Relaxed structures: P-4m2 AlGaAs2(100) [zincblende (110)] on I-4 ZnAl2Te4(100)

6 cells of AlGaAs2(100) on 2 of ZnAl2Te4(100), with [001] along [001]; the film is strained by +4.3% and +0.2% in the plane and −1.5% along its normal. The learned potential PET-MAD placed the film on the substrate, for up to three pairs of terminations. DFT then relaxed up to 6 Å on each side of the interface, with the rest of the substrate held and the rest of the film rigid, and the same atoms of each slab alone.

The interface (60 Al, 72 As, 36 Ga, 48 Te and 12 Zn atoms), relaxed in r2SCAN+rVV10:
228
Lattice="0 11.8358 0 -12.012 0 0 0 0 56" pbc="T T F"
Te -7.456 7.337 7.201
Te -1.45 7.337 7.201
Te -10.567 10.41 7.285
Te -4.561 10.41 7.285
Al -6.044 8.815 8.706
Al -0.038 8.815 8.706
Zn -8.61 6.426 9.229
Zn -2.604 6.426 9.229
Al -9.418 11.357 9.298
Al -3.412 11.357 9.298
Te -10.584 1.603 10.306
Te -4.578 1.603 10.306
Te -7.423 4.353 10.337
Te -1.417 4.353 10.337
Te -10.53 7.556 10.537
Te -4.524 7.556 10.537
Te -7.498 10.209 10.528
Te -1.492 10.209 10.528
Zn -6.01 0.029 11.946
Zn -0.004 0.029 11.946
Al -8.997 2.972 11.938
Al -2.991 2.972 11.938
Al -12.007 5.905 11.932
Al -6.001 5.905 11.932
Te -7.575 7.488 13.346
Te -1.569 7.488 13.346
Te -10.422 10.266 13.367
Te -4.416 10.266 13.367
Te -7.44 1.57 13.523
Te -1.434 1.57 13.523
Te -10.599 4.348 13.502
Te -4.593 4.348 13.502
Al -9.009 0 14.936
Al -3.003 0 14.936
Zn -9.009 5.918 14.936
Zn -3.003 5.918 14.936
Al -6.006 8.877 14.936
Al 0 8.877 14.936
Te -10.578 1.57 16.349
Te -4.572 1.57 16.349
Te -7.419 4.348 16.369
Te -1.413 4.348 16.369
Te -10.443 7.488 16.526
Te -4.437 7.488 16.526
Te -7.596 10.266 16.505
Te -1.59 10.266 16.505
Zn -6.006 0 17.939
Zn 0 0 17.939
Al -9.009 2.959 17.939
Al -3.003 2.959 17.939
Al -6.006 5.918 17.939
Al 0 5.918 17.939
Te -7.575 7.488 19.352
Te -1.569 7.488 19.352
Te -10.422 10.266 19.372
Te -4.416 10.266 19.372
Te -7.44 1.57 19.529
Te -1.434 1.57 19.529
Te -10.599 4.348 19.508
Te -4.593 4.348 19.508
Zn -3.072 5.967 20.939
Al -0.026 8.906 20.933
Al -8.928 11.749 20.893
Al -2.966 11.765 20.899
Zn -9.117 6.029 21.045
Al -5.941 8.794 20.959
Te -10.415 1.649 22.123
Te -4.495 1.509 22.278
Te -1.333 4.511 22.253
Te -7.33 4.699 22.522
Te -7.633 10.106 22.517
Te -4.371 7.513 22.629
Te -1.599 10.255 22.575
Te -10.64 7.598 22.664
Zn -0.039 0.238 23.515
Zn -6.365 0.236 23.579
Al -2.689 2.836 23.697
Al -8.89 3.047 23.783
Al -0.499 6.209 24.141
Al -5.845 6.052 24.426
Te -10.349 4.894 25.029
Te -4.574 3.684 25.194
Te -0.899 1.854 25.285
Te -7.732 1.434 25.399
Al -1.344 6.226 26.719
As -3.403 10.438 26.681
As -11.385 10.491 26.68
As -7.34 10.22 26.882
As -7.397 4.584 27.011
Al -5.641 6.279 27.057
Al -9.281 11.691 27.108
Al -1.419 11.803 27.115
As -3.472 4.927 27.183
As -11.406 4.75 27.427
Al -5.406 11.592 27.379
Al -9.268 5.919 27.576
As -1.404 7.655 28.786
Ga -11.434 9.189 28.773
Ga -3.391 9.167 28.803
As -9.334 1.584 28.92
As -5.393 1.682 28.913
As -1.448 1.604 28.978
Ga -3.387 3.142 28.974
Ga -7.399 3.153 28.968
As -5.377 7.693 29.014
Ga -7.346 9.127 29.025
Ga -11.392 2.889 29.057
As -9.406 7.773 29.051
Al -1.39 6.162 30.831
Al -9.416 0.17 30.935
Al -5.367 0.205 30.925
As -11.416 4.631 30.875
As -7.399 4.648 30.931
As -3.38 4.662 30.916
Al -9.412 6.117 30.923
Al -5.39 6.118 30.907
As -11.422 10.546 30.882
As -3.395 10.538 30.894
Al -1.413 0.161 30.962
As -7.386 10.607 30.97
As -9.401 1.69 32.883
As -5.397 1.69 32.883
As -1.393 1.69 32.883
Ga -11.403 3.159 32.883
Ga -7.399 3.159 32.883
Ga -3.395 3.159 32.883
As -9.401 7.608 32.883
As -5.397 7.608 32.883
As -1.393 7.608 32.883
Ga -11.403 9.077 32.883
Ga -7.399 9.077 32.883
Ga -3.395 9.077 32.883
Al -9.401 0.2 34.851
Al -5.397 0.2 34.851
Al -1.393 0.2 34.851
As -11.403 4.651 34.852
As -7.4 4.651 34.852
As -3.396 4.651 34.852
Al -9.401 6.118 34.851
Al -5.397 6.118 34.851
Al -1.393 6.118 34.851
As -11.403 10.569 34.852
As -7.4 10.569 34.852
As -3.396 10.569 34.852
As -9.401 1.69 36.82
As -5.397 1.69 36.82
As -1.393 1.69 36.82
Ga -11.403 3.159 36.82
Ga -7.399 3.159 36.82
Ga -3.395 3.159 36.82
As -9.401 7.608 36.82
As -5.397 7.608 36.82
As -1.393 7.608 36.82
Ga -11.403 9.077 36.82
Ga -7.399 9.077 36.82
Ga -3.395 9.077 36.82
Al -9.401 0.2 38.789
Al -5.397 0.2 38.789
Al -1.393 0.2 38.789
As -11.403 4.651 38.789
As -7.4 4.651 38.789
As -3.396 4.651 38.789
Al -9.401 6.118 38.789
Al -5.397 6.118 38.789
Al -1.393 6.118 38.789
As -11.403 10.569 38.789
As -7.4 10.569 38.789
As -3.396 10.569 38.789
As -9.401 1.69 40.757
As -5.397 1.69 40.757
As -1.393 1.69 40.757
Ga -11.403 3.159 40.757
Ga -7.399 3.159 40.757
Ga -3.395 3.159 40.757
As -9.401 7.608 40.757
As -5.397 7.608 40.757
As -1.393 7.608 40.757
Ga -11.403 9.077 40.757
Ga -7.399 9.077 40.757
Ga -3.395 9.077 40.757
Al -9.401 0.2 42.726
Al -5.397 0.2 42.726
Al -1.393 0.2 42.726
As -11.403 4.651 42.726
As -7.4 4.651 42.726
As -3.396 4.651 42.726
Al -9.401 6.118 42.726
Al -5.397 6.118 42.726
Al -1.393 6.118 42.726
As -11.403 10.569 42.726
As -7.4 10.569 42.726
As -3.396 10.569 42.726
As -9.397 1.661 44.71
As -5.393 1.661 44.71
As -1.389 1.661 44.71
Ga -11.398 3.145 44.677
Ga -7.394 3.145 44.677
Ga -3.39 3.145 44.677
As -9.397 7.578 44.71
As -5.393 7.578 44.71
As -1.389 7.578 44.71
Ga -11.398 9.063 44.677
Ga -7.394 9.063 44.677
Ga -3.39 9.063 44.677
Al -9.401 0.209 46.746
Al -5.397 0.209 46.746
Al -1.393 0.209 46.746
As -11.405 4.668 46.652
As -7.401 4.668 46.652
As -3.397 4.668 46.652
Al -9.401 6.127 46.746
Al -5.397 6.127 46.746
Al -1.393 6.127 46.746
As -11.405 10.585 46.652
As -7.401 10.585 46.652
As -3.397 10.585 46.652
Ga -11.406 2.744 48.139
Ga -7.402 2.744 48.139
Ga -3.398 2.744 48.139
Ga -11.406 8.662 48.139
Ga -7.402 8.662 48.139
Ga -3.398 8.662 48.139
As -9.405 1.553 48.818
As -5.401 1.553 48.818
As -1.397 1.553 48.818
As -9.405 7.471 48.818
As -5.401 7.471 48.818
As -1.397 7.471 48.818

The strained slab of P-4m2 AlGaAs2(100) [zincblende (110)] alone (36 Al, 72 As and 36 Ga atoms), relaxed in r2SCAN+rVV10:
144
Lattice="0 11.8358 0 -12.012 0 0 0 0 35.84" pbc="T T F"
As -11.407 4.503 6.902
As -7.404 4.503 6.902
As -3.399 4.504 6.903
As -11.407 10.422 6.904
As -7.403 10.421 6.902
As -3.4 10.421 6.903
Al -9.405 5.698 7.562
Al -5.401 5.698 7.562
Al -1.397 5.698 7.562
Al -9.404 11.616 7.563
Al -5.401 11.617 7.562
Al -1.397 11.616 7.562
Ga -11.405 3.171 8.985
Ga -7.401 3.17 8.985
Ga -3.396 3.17 8.985
Ga -11.405 9.088 8.985
Ga -7.401 9.088 8.985
Ga -3.397 9.088 8.985
As -9.403 1.702 9.051
As -5.398 1.702 9.051
As -1.394 1.702 9.051
As -9.402 7.62 9.05
As -5.398 7.62 9.051
As -1.395 7.62 9.051
Al -9.402 0.188 11.037
Al -5.398 0.188 11.037
Al -1.395 0.187 11.038
As -11.404 4.623 11.015
As -7.401 4.624 11.015
As -3.396 4.624 11.015
Al -9.403 6.106 11.037
Al -5.398 6.105 11.037
Al -1.394 6.106 11.037
As -11.404 10.542 11.015
As -7.4 10.541 11.015
As -3.397 10.541 11.015
As -9.402 1.682 12.997
As -5.398 1.682 12.997
As -1.394 1.682 12.997
Ga -11.404 3.151 12.997
Ga -7.4 3.151 12.997
Ga -3.396 3.151 12.997
As -9.402 7.599 12.997
As -5.398 7.599 12.997
As -1.394 7.599 12.997
Ga -11.404 9.069 12.997
Ga -7.4 9.069 12.997
Ga -3.396 9.069 12.997
Al -9.402 0.192 14.966
Al -5.398 0.192 14.966
Al -1.394 0.192 14.966
As -11.404 4.643 14.966
As -7.4 4.643 14.966
As -3.396 4.643 14.966
Al -9.402 6.109 14.966
Al -5.398 6.109 14.966
Al -1.394 6.109 14.966
As -11.404 10.561 14.966
As -7.4 10.561 14.966
As -3.396 10.561 14.966
As -9.402 1.682 16.935
As -5.398 1.682 16.935
As -1.394 1.682 16.935
Ga -11.404 3.151 16.935
Ga -7.4 3.151 16.935
Ga -3.396 3.151 16.935
As -9.402 7.599 16.935
As -5.398 7.599 16.935
As -1.394 7.599 16.935
Ga -11.404 9.069 16.935
Ga -7.4 9.069 16.935
Ga -3.396 9.069 16.935
Al -9.402 0.192 18.903
Al -5.398 0.192 18.903
Al -1.394 0.192 18.903
As -11.404 4.643 18.903
As -7.4 4.643 18.903
As -3.396 4.643 18.903
Al -9.402 6.109 18.903
Al -5.398 6.109 18.903
Al -1.394 6.109 18.903
As -11.404 10.561 18.903
As -7.4 10.561 18.903
As -3.396 10.561 18.903
As -9.402 1.682 20.872
As -5.398 1.682 20.872
As -1.394 1.682 20.872
Ga -11.404 3.151 20.872
Ga -7.4 3.151 20.872
Ga -3.396 3.151 20.872
As -9.402 7.599 20.872
As -5.398 7.599 20.872
As -1.394 7.599 20.872
Ga -11.404 9.069 20.872
Ga -7.4 9.069 20.872
Ga -3.396 9.069 20.872
Al -9.402 0.192 22.841
Al -5.398 0.192 22.841
Al -1.394 0.192 22.841
As -11.404 4.643 22.841
As -7.4 4.643 22.841
As -3.396 4.643 22.841
Al -9.402 6.109 22.841
Al -5.398 6.109 22.841
Al -1.394 6.109 22.841
As -11.404 10.561 22.841
As -7.4 10.561 22.841
As -3.396 10.561 22.841
As -9.398 1.652 24.825
As -5.394 1.652 24.825
As -1.39 1.652 24.825
Ga -11.399 3.136 24.791
Ga -7.395 3.136 24.791
Ga -3.391 3.136 24.791
As -9.398 7.57 24.825
As -5.394 7.57 24.825
As -1.39 7.57 24.825
Ga -11.399 9.054 24.791
Ga -7.395 9.054 24.791
Ga -3.391 9.054 24.791
As -11.405 4.659 26.766
As -7.401 4.659 26.766
As -3.397 4.659 26.766
As -11.405 10.577 26.766
As -7.401 10.577 26.766
As -3.397 10.577 26.766
Al -9.402 0.201 26.861
Al -5.398 0.201 26.861
Al -1.394 0.201 26.861
Al -9.402 6.118 26.861
Al -5.398 6.118 26.861
Al -1.394 6.118 26.861
Ga -11.407 2.735 28.254
Ga -7.403 2.735 28.254
Ga -3.399 2.735 28.254
Ga -11.407 8.653 28.254
Ga -7.403 8.653 28.254
Ga -3.399 8.653 28.254
As -9.406 1.545 28.933
As -5.402 1.545 28.933
As -1.398 1.545 28.933
As -9.406 7.463 28.933
As -5.402 7.463 28.933
As -1.398 7.463 28.933

The interface (60 Al, 72 As, 36 Ga, 48 Te and 12 Zn atoms), relaxed in r2SCAN+rVV10:
228
Lattice="0 11.8358 0 -12.012 0 0 0 0 56" pbc="T T F"
Te -7.456 7.337 7.276
Te -1.45 7.337 7.276
Te -10.567 10.41 7.36
Te -4.561 10.41 7.36
Al -6.044 8.815 8.781
Al -0.038 8.815 8.781
Zn -8.61 6.426 9.304
Zn -2.604 6.426 9.304
Al -9.418 11.357 9.373
Al -3.412 11.357 9.373
Te -10.584 1.603 10.382
Te -4.578 1.603 10.382
Te -7.423 4.353 10.412
Te -1.417 4.353 10.412
Te -10.53 7.556 10.612
Te -4.524 7.556 10.612
Te -7.498 10.209 10.603
Te -1.492 10.209 10.603
Zn -6.01 0.029 12.021
Zn -0.004 0.029 12.021
Al -8.997 2.972 12.013
Al -2.991 2.972 12.013
Al -12.007 5.905 12.007
Al -6.001 5.905 12.007
Te -7.575 7.488 13.421
Te -1.569 7.488 13.421
Te -10.422 10.266 13.442
Te -4.416 10.266 13.442
Te -7.44 1.57 13.598
Te -1.434 1.57 13.598
Te -10.599 4.348 13.577
Te -4.593 4.348 13.577
Al -9.009 0 15.011
Al -3.003 0 15.011
Zn -9.009 5.918 15.011
Zn -3.003 5.918 15.011
Al -6.006 8.877 15.011
Al 0 8.877 15.011
Te -10.578 1.57 16.424
Te -4.572 1.57 16.424
Te -7.419 4.348 16.445
Te -1.413 4.348 16.445
Te -10.443 7.488 16.601
Te -4.437 7.488 16.601
Te -7.596 10.266 16.58
Te -1.59 10.266 16.58
Zn -6.006 0 18.014
Zn 0 0 18.014
Al -9.009 2.959 18.014
Al -3.003 2.959 18.014
Al -6.006 5.918 18.014
Al 0 5.918 18.014
Te -7.575 7.488 19.427
Te -1.569 7.488 19.427
Te -10.422 10.266 19.448
Te -4.416 10.266 19.448
Te -7.44 1.57 19.604
Te -1.434 1.57 19.604
Te -10.599 4.348 19.583
Te -4.593 4.348 19.583
Zn -9.101 6 20.992
Al -11.952 8.811 21.031
Al -6.06 8.953 21.006
Al -8.926 11.744 21.01
Al -2.929 11.758 20.969
Zn -3.083 6.028 21.076
Te -7.317 4.591 22.283
Te -4.526 1.404 22.355
Te -10.443 1.53 22.362
Te -1.288 4.694 22.524
Te -1.581 10.167 22.608
Te -10.386 7.529 22.692
Te -4.547 7.671 22.654
Te -7.54 10.284 22.723
Zn -0.311 0.289 23.683
Al -8.629 2.88 23.72
Al -2.939 3.017 23.655
Al -6.315 6.242 24.104
Zn -5.761 11.686 24.221
Al -11.797 6.018 24.476
Te -4.136 4.989 24.967
Te -6.76 2.076 25.266
Te -10.412 3.799 25.323
Te -1.545 1.765 25.384
Ga -7.117 6.483 26.583
As -9.132 10.746 26.688
As -5.133 10.915 26.653
Ga -11.373 6.644 26.947
As -1.042 10.524 26.855
As -1.167 4.926 26.984
Ga -2.963 0.2 27.096
Ga -7.231 0.346 27.204
As -9.233 5.212 27.151
Ga -11.125 0.052 27.407
As -5.143 5.035 27.353
Ga -3.013 6.183 27.71
As -7.15 7.921 28.703
Al -5.181 9.436 28.699
Al -9.119 9.452 28.786
As -3.064 1.886 28.927
As -11.125 2.002 28.898
Al -1.137 3.45 28.916
Al -9.124 3.471 28.945
As -7.174 1.958 29.036
Al -5.096 3.236 29.02
As -11.104 7.985 28.977
Al -1.044 9.431 29
As -3.126 8.108 29.065
Ga -7.105 6.48 30.795
As -5.138 10.836 30.811
Ga -11.088 0.518 30.903
Ga -3.13 0.471 30.918
As -5.12 4.947 30.858
As -9.097 4.98 30.894
As -1.097 4.957 30.889
Ga -11.101 6.432 30.877
Ga -3.115 6.417 30.931
As -9.115 10.844 30.866
As -1.093 10.917 30.943
Ga -7.13 0.462 30.958
As -11.115 2.004 32.857
As -7.111 2.004 32.857
As -3.107 2.004 32.857
Al -9.113 3.471 32.857
Al -5.109 3.471 32.857
Al -1.105 3.471 32.857
As -11.115 7.922 32.857
As -7.111 7.922 32.857
As -3.107 7.922 32.857
Al -9.113 9.389 32.857
Al -5.109 9.389 32.857
Al -1.105 9.389 32.857
Ga -11.115 0.512 34.825
Ga -7.111 0.512 34.825
Ga -3.107 0.512 34.825
As -9.113 4.961 34.826
As -5.109 4.961 34.826
As -1.105 4.961 34.826
Ga -11.115 6.43 34.825
Ga -7.111 6.43 34.825
Ga -3.107 6.43 34.825
As -9.113 10.879 34.826
As -5.109 10.879 34.826
As -1.105 10.879 34.826
As -11.115 2.004 36.794
As -7.111 2.004 36.794
As -3.107 2.004 36.794
Al -9.113 3.471 36.794
Al -5.109 3.471 36.794
Al -1.105 3.471 36.794
As -11.115 7.922 36.794
As -7.111 7.922 36.794
As -3.107 7.922 36.794
Al -9.113 9.389 36.794
Al -5.109 9.389 36.794
Al -1.105 9.389 36.794
Ga -11.115 0.512 38.763
Ga -7.111 0.512 38.763
Ga -3.107 0.512 38.763
As -9.113 4.961 38.763
As -5.109 4.961 38.763
As -1.105 4.961 38.763
Ga -11.115 6.43 38.763
Ga -7.111 6.43 38.763
Ga -3.107 6.43 38.763
As -9.113 10.879 38.763
As -5.109 10.879 38.763
As -1.105 10.879 38.763
As -11.115 2.004 40.732
As -7.111 2.004 40.732
As -3.107 2.004 40.732
Al -9.113 3.471 40.731
Al -5.109 3.471 40.731
Al -1.105 3.471 40.731
As -11.115 7.922 40.732
As -7.111 7.922 40.732
As -3.107 7.922 40.732
Al -9.113 9.389 40.731
Al -5.109 9.389 40.731
Al -1.105 9.389 40.731
Ga -11.115 0.512 42.7
Ga -7.111 0.512 42.7
Ga -3.107 0.512 42.7
As -9.113 4.961 42.7
As -5.109 4.961 42.7
As -1.105 4.961 42.7
Ga -11.115 6.43 42.7
Ga -7.111 6.43 42.7
Ga -3.107 6.43 42.7
As -9.113 10.879 42.7
As -5.109 10.879 42.7
As -1.105 10.879 42.7
As -11.117 1.99 44.674
As -7.113 1.99 44.674
As -3.109 1.99 44.674
Al -9.114 3.463 44.658
Al -5.109 3.463 44.658
Al -1.105 3.463 44.658
As -11.117 7.908 44.674
As -7.113 7.908 44.674
As -3.109 7.908 44.674
Al -9.114 9.381 44.658
Al -5.109 9.381 44.658
Al -1.105 9.381 44.658
As -9.114 4.976 46.633
As -5.109 4.976 46.633
As -1.105 4.976 46.633
As -9.114 10.893 46.633
As -5.109 10.893 46.633
As -1.105 10.893 46.633
Ga -11.114 0.531 46.704
Ga -7.11 0.531 46.704
Ga -3.106 0.531 46.704
Ga -11.114 6.449 46.704
Ga -7.11 6.449 46.704
Ga -3.106 6.449 46.704
Al -9.121 3.066 48.141
Al -5.117 3.066 48.141
Al -1.113 3.066 48.141
Al -9.121 8.984 48.141
Al -5.117 8.984 48.141
Al -1.113 8.984 48.141
As -11.124 1.862 48.788
As -7.12 1.862 48.788
As -3.116 1.862 48.788
As -11.124 7.78 48.788
As -7.12 7.78 48.788
As -3.116 7.78 48.788

The strained slab of P-4m2 AlGaAs2(100) [zincblende (110)] alone (36 Al, 72 As and 36 Ga atoms), relaxed in r2SCAN+rVV10:
144
Lattice="0 11.8358 0 -12.012 0 0 0 0 35.84" pbc="T T F"
As -9.009 4.939 6.908
As -5.005 4.939 6.908
As -1.001 4.939 6.908
As -9.009 10.857 6.908
As -5.005 10.857 6.909
As -1.001 10.857 6.908
Ga -11.01 0.212 7.587
Ga -7.006 0.212 7.587
Ga -3.002 0.212 7.587
Ga -11.011 6.129 7.587
Ga -7.006 6.129 7.587
Ga -3.002 6.13 7.587
Al -9.006 3.594 8.979
Al -5.002 3.594 8.979
Al -0.998 3.594 8.979
Al -9.006 9.512 8.98
Al -5.002 9.512 8.98
Al -0.998 9.512 8.979
As -11.009 2.136 9.075
As -7.005 2.136 9.075
As -3.001 2.136 9.075
As -11.009 8.054 9.075
As -7.005 8.054 9.075
As -3.001 8.054 9.075
Ga -11.003 0.613 11.05
Ga -6.999 0.613 11.05
Ga -2.995 0.613 11.05
As -9.002 5.045 11.016
As -4.998 5.045 11.016
As -0.994 5.045 11.016
Ga -11.003 6.53 11.05
Ga -6.999 6.53 11.05
Ga -2.995 6.53 11.05
As -9.002 10.963 11.016
As -4.998 10.963 11.016
As -0.994 10.963 11.016
As -11.008 2.118 13.002
As -7.004 2.118 13.002
As -3 2.118 13.002
Al -9.006 3.585 13.001
Al -5.002 3.585 13.001
Al -0.998 3.585 13.001
As -11.008 8.036 13.002
As -7.004 8.036 13.002
As -3 8.036 13.002
Al -9.006 9.502 13.001
Al -5.002 9.502 13.001
Al -0.998 9.502 13.001
Ga -11.007 0.626 14.97
Ga -7.003 0.626 14.97
Ga -2.999 0.626 14.97
As -9.006 5.074 14.97
As -5.002 5.074 14.97
As -0.998 5.074 14.97
Ga -11.007 6.544 14.97
Ga -7.003 6.544 14.97
Ga -2.999 6.544 14.97
As -9.006 10.992 14.97
As -5.002 10.992 14.97
As -0.998 10.992 14.97
As -11.008 2.118 16.939
As -7.004 2.118 16.939
As -3 2.118 16.939
Al -9.006 3.585 16.939
Al -5.002 3.585 16.939
Al -0.998 3.585 16.939
As -11.008 8.036 16.939
As -7.004 8.036 16.939
As -3 8.036 16.939
Al -9.006 9.502 16.939
Al -5.002 9.502 16.939
Al -0.998 9.502 16.939
Ga -11.007 0.626 18.907
Ga -7.003 0.626 18.907
Ga -2.999 0.626 18.907
As -9.006 5.074 18.907
As -5.002 5.074 18.907
As -0.998 5.074 18.907
Ga -11.007 6.544 18.907
Ga -7.003 6.544 18.907
Ga -2.999 6.544 18.907
As -9.006 10.992 18.907
As -5.002 10.992 18.907
As -0.998 10.992 18.907
As -11.008 2.118 20.876
As -7.004 2.118 20.876
As -3 2.118 20.876
Al -9.006 3.585 20.876
Al -5.002 3.585 20.876
Al -0.998 3.585 20.876
As -11.008 8.036 20.876
As -7.004 8.036 20.876
As -3 8.036 20.876
Al -9.006 9.502 20.876
Al -5.002 9.502 20.876
Al -0.998 9.502 20.876
Ga -11.007 0.626 22.845
Ga -7.003 0.626 22.845
Ga -2.999 0.626 22.845
As -9.006 5.074 22.845
As -5.002 5.074 22.845
As -0.998 5.074 22.845
Ga -11.007 6.544 22.845
Ga -7.003 6.544 22.845
Ga -2.999 6.544 22.845
As -9.006 10.992 22.845
As -5.002 10.992 22.845
As -0.998 10.992 22.845
As -11.01 2.104 24.819
As -7.006 2.104 24.819
As -3.002 2.104 24.819
Al -9.006 3.577 24.802
Al -5.002 3.577 24.802
Al -0.998 3.577 24.802
As -11.01 8.022 24.819
As -7.006 8.022 24.819
As -3.002 8.022 24.819
Al -9.006 9.495 24.802
Al -5.002 9.495 24.802
Al -0.998 9.495 24.802
Ga -11.007 0.644 26.849
Ga -7.003 0.644 26.849
Ga -2.998 0.644 26.849
As -9.006 5.089 26.778
As -5.002 5.089 26.778
As -0.998 5.089 26.778
Ga -11.007 6.562 26.849
Ga -7.003 6.562 26.849
Ga -2.998 6.562 26.849
As -9.006 11.007 26.778
As -5.002 11.007 26.778
As -0.998 11.007 26.778
Al -9.014 3.18 28.286
Al -5.01 3.18 28.286
Al -1.006 3.18 28.286
Al -9.014 9.098 28.286
Al -5.01 9.098 28.286
Al -1.006 9.098 28.286
As -11.017 1.976 28.932
As -7.013 1.976 28.932
As -3.009 1.976 28.932
As -11.017 7.894 28.932
As -7.013 7.894 28.932
As -3.009 7.894 28.932
